Relaxed crystal structures

GdCu4Al8 (I4/mmm), relaxed in r2SCAN:
{"group": "I4/mmm", "cell": {"a": 8.748, "c": 5.1}, "sites": [["Gd", "2a", 0, 0, 0], ["Cu", "8f", 0.25, 0.25, 0.25], ["Al", "8i", 0.3481, 0, 0], ["Al", "8j", 0.2801, 0.5, 0]]}

GdCuAl2 (R-3m), relaxed in r2SCAN:
{"group": "R-3m", "cell": {"a": 5.472, "c": 25.138}, "sites": [["Gd", "3a", 0, 0, 0], ["Gd", "6c", 0, 0, 0.1426], ["Cu", "3b", 0, 0, 0.5], ["Cu", "6c", 0, 0, 0.3346], ["Al", "18h", 0.5005, 0.4995, 0.0802]]}

Gd2Cu9Al8 (R-3m), relaxed in r2SCAN:
{"group": "R-3m", "cell": {"a": 8.783, "c": 12.641}, "sites": [["Gd", "6c", 0, 0, 0.3436], ["Al", "6c", 0, 0, 0.0992], ["Cu", "9d", 0.5, 0, 0.5], ["Cu", "18f", 0.2909, 0, 0], ["Al", "18h", 0.5032, 0.4968, 0.1499]]}

Gd6Cu2Al (Immm), relaxed in r2SCAN:
{"group": "Immm", "cell": {"a": 9.359, "b": 9.845, "c": 10.363}, "sites": [["Gd", "8n", 0.2808, 0.18, 0], ["Gd", "8m", 0.304, 0, 0.3295], ["Gd", "8l", 0, 0.1887, 0.2424], ["Cu", "4j", 0.5, 0, 0.1199], ["Cu", "4g", 0, 0.3267, 0], ["Al", "2c", 0.5, 0.5, 0], ["Al", "2a", 0, 0, 0]]}

Gd6CoCuIn (Immm), relaxed in r2SCAN:
{"group": "Immm", "cell": {"a": 9.258, "b": 9.758, "c": 10.75}, "sites": [["Gd", "8n", 0.2899, 0.189, 0], ["Gd", "8m", 0.3144, 0, 0.3366], ["Gd", "8l", 0, 0.1966, 0.2308], ["Cu", "4j", 0.5, 0, 0.1172], ["Co", "4g", 0, 0.3382, 0], ["In", "2c", 0.5, 0.5, 0], ["In", "2a", 0, 0, 0]]}

Gd12Co4Cu3 (Immm), relaxed in r2SCAN:
{"group": "Immm", "cell": {"a": 9.55, "b": 9.815, "c": 9.996}, "sites": [["Gd", "8n", 0.3096, 0.2001, 0], ["Gd", "8m", 0.2925, 0, 0.3174], ["Gd", "8l", 0, 0.1931, 0.1927], ["Cu", "4j", 0.5, 0, 0.1232], ["Co", "4g", 0, 0.3894, 0], ["Co", "4e", 0.1152, 0, 0], ["Cu", "2c", 0.5, 0.5, 0]]}

Gd6MgCoCu (Immm), relaxed in r2SCAN:
{"group": "Immm", "cell": {"a": 9.209, "b": 9.819, "c": 10.858}, "sites": [["Gd", "8n", 0.2911, 0.1892, 0], ["Gd", "8m", 0.3148, 0, 0.334], ["Gd", "8l", 0, 0.1982, 0.2276], ["Cu", "4j", 0.5, 0, 0.1175], ["Co", "4g", 0, 0.3366, 0], ["Mg", "2c", 0.5, 0.5, 0], ["Mg", "2a", 0, 0, 0]]}

Gd6CoCuCd (Immm), relaxed in r2SCAN:
{"group": "Immm", "cell": {"a": 9.171, "b": 9.756, "c": 10.777}, "sites": [["Gd", "8n", 0.2884, 0.1889, 0], ["Gd", "8m", 0.3133, 0, 0.3358], ["Gd", "8l", 0, 0.196, 0.2293], ["Cu", "4j", 0.5, 0, 0.1175], ["Co", "4g", 0, 0.3387, 0], ["Cd", "2c", 0.5, 0.5, 0], ["Cd", "2a", 0, 0, 0]]}

Gd6FeCuCd (Immm), relaxed in r2SCAN:
{"group": "Immm", "cell": {"a": 9.184, "b": 9.708, "c": 10.968}, "sites": [["Gd", "8n", 0.2877, 0.1893, 0], ["Gd", "8m", 0.3143, 0, 0.3376], ["Gd", "8l", 0, 0.1948, 0.2308], ["Cu", "4j", 0.5, 0, 0.1167], ["Fe", "4g", 0, 0.3343, 0], ["Cd", "2c", 0.5, 0.5, 0], ["Cd", "2a", 0, 0, 0]]}
